Relaxed structures from a DFT study of the bcc Nb(110) / bcc W(110) junction

They can include metastable forms and reference structures, such as a clean host or a free molecule. Learned potentials proposed many of the starting structures, and made any amorphous part.

The stack (Nb20W20), relaxed in r2SCAN under constraints:
40
Lattice="5.6052 0 0 -1.8684 5.2846 0 0 0 34" pbc="T T F"
Nb 0.934 1.321 6.5
Nb 3.737 1.321 6.5
Nb 0 3.963 6.5
Nb 2.803 3.963 6.5
Nb 0 0 8.91
Nb 2.803 0 8.91
Nb -0.934 2.642 8.91
Nb 1.868 2.642 8.91
Nb 0.934 1.321 11.313
Nb 3.737 1.321 11.313
Nb 0 3.964 11.313
Nb 2.803 3.964 11.313
Nb 0 0 13.729
Nb 2.803 0 13.729
Nb -0.934 2.643 13.729
Nb 1.869 2.643 13.729
Nb 0.935 1.322 16.147
Nb 3.737 1.322 16.147
Nb 0 3.964 16.147
Nb 2.803 3.964 16.147
W 0 0.001 18.418
W 2.803 0.001 18.418
W -0.934 2.643 18.418
W 1.869 2.643 18.418
W 0.935 1.321 20.599
W 3.738 1.321 20.599
W 0.001 3.964 20.599
W 2.803 3.964 20.599
W 0 0.001 22.796
W 2.803 0.001 22.796
W -0.934 2.643 22.796
W 1.869 2.643 22.796
W 0.935 1.322 25.003
W 3.738 1.322 25.003
W 0.001 3.964 25.003
W 2.803 3.964 25.003
W 0.001 0 27.205
W 2.803 0 27.205
W -0.933 2.643 27.205
W 1.869 2.643 27.205

One of the parted halves (Nb20), relaxed in r2SCAN with the first 8 atoms held:
20
Lattice="5.6052 0 0 -1.8684 5.2846 0 0 0 34" pbc="T T F"
Nb 0.934 1.321 6.5
Nb 3.737 1.321 6.5
Nb 0 3.963 6.5
Nb 2.803 3.963 6.5
Nb 0 0 8.91
Nb 2.803 0 8.91
Nb -0.934 2.642 8.91
Nb 1.868 2.642 8.91
Nb 0.934 1.321 11.317
Nb 3.737 1.321 11.316
Nb 0 3.964 11.317
Nb 2.803 3.963 11.316
Nb 0 0 13.728
Nb 2.803 0 13.728
Nb -0.934 2.643 13.728
Nb 1.868 2.642 13.728
Nb 0.934 1.322 16.039
Nb 3.736 1.321 16.039
Nb -0.001 3.965 16.039
Nb 2.802 3.964 16.039

One of the parted halves (W20), relaxed in r2SCAN with the first 8 atoms held:
20
Lattice="5.6052 0 0 -1.8684 5.2846 0 0 0 34" pbc="T T F"
W 0.935 1.322 25.003
W 3.738 1.322 25.003
W 0.001 3.964 25.003
W 2.803 3.964 25.003
W 0.001 0 27.205
W 2.803 0 27.205
W -0.933 2.643 27.205
W 1.869 2.643 27.205
W 0 0.002 18.48
W 2.803 0.002 18.479
W -0.934 2.644 18.48
W 1.869 2.644 18.48
W 0.935 1.323 20.586
W 3.738 1.323 20.587
W 0.001 3.965 20.587
W 2.803 3.965 20.587
W 0.001 0.001 22.799
W 2.803 0.001 22.799
W -0.933 2.643 22.799
W 1.869 2.643 22.799
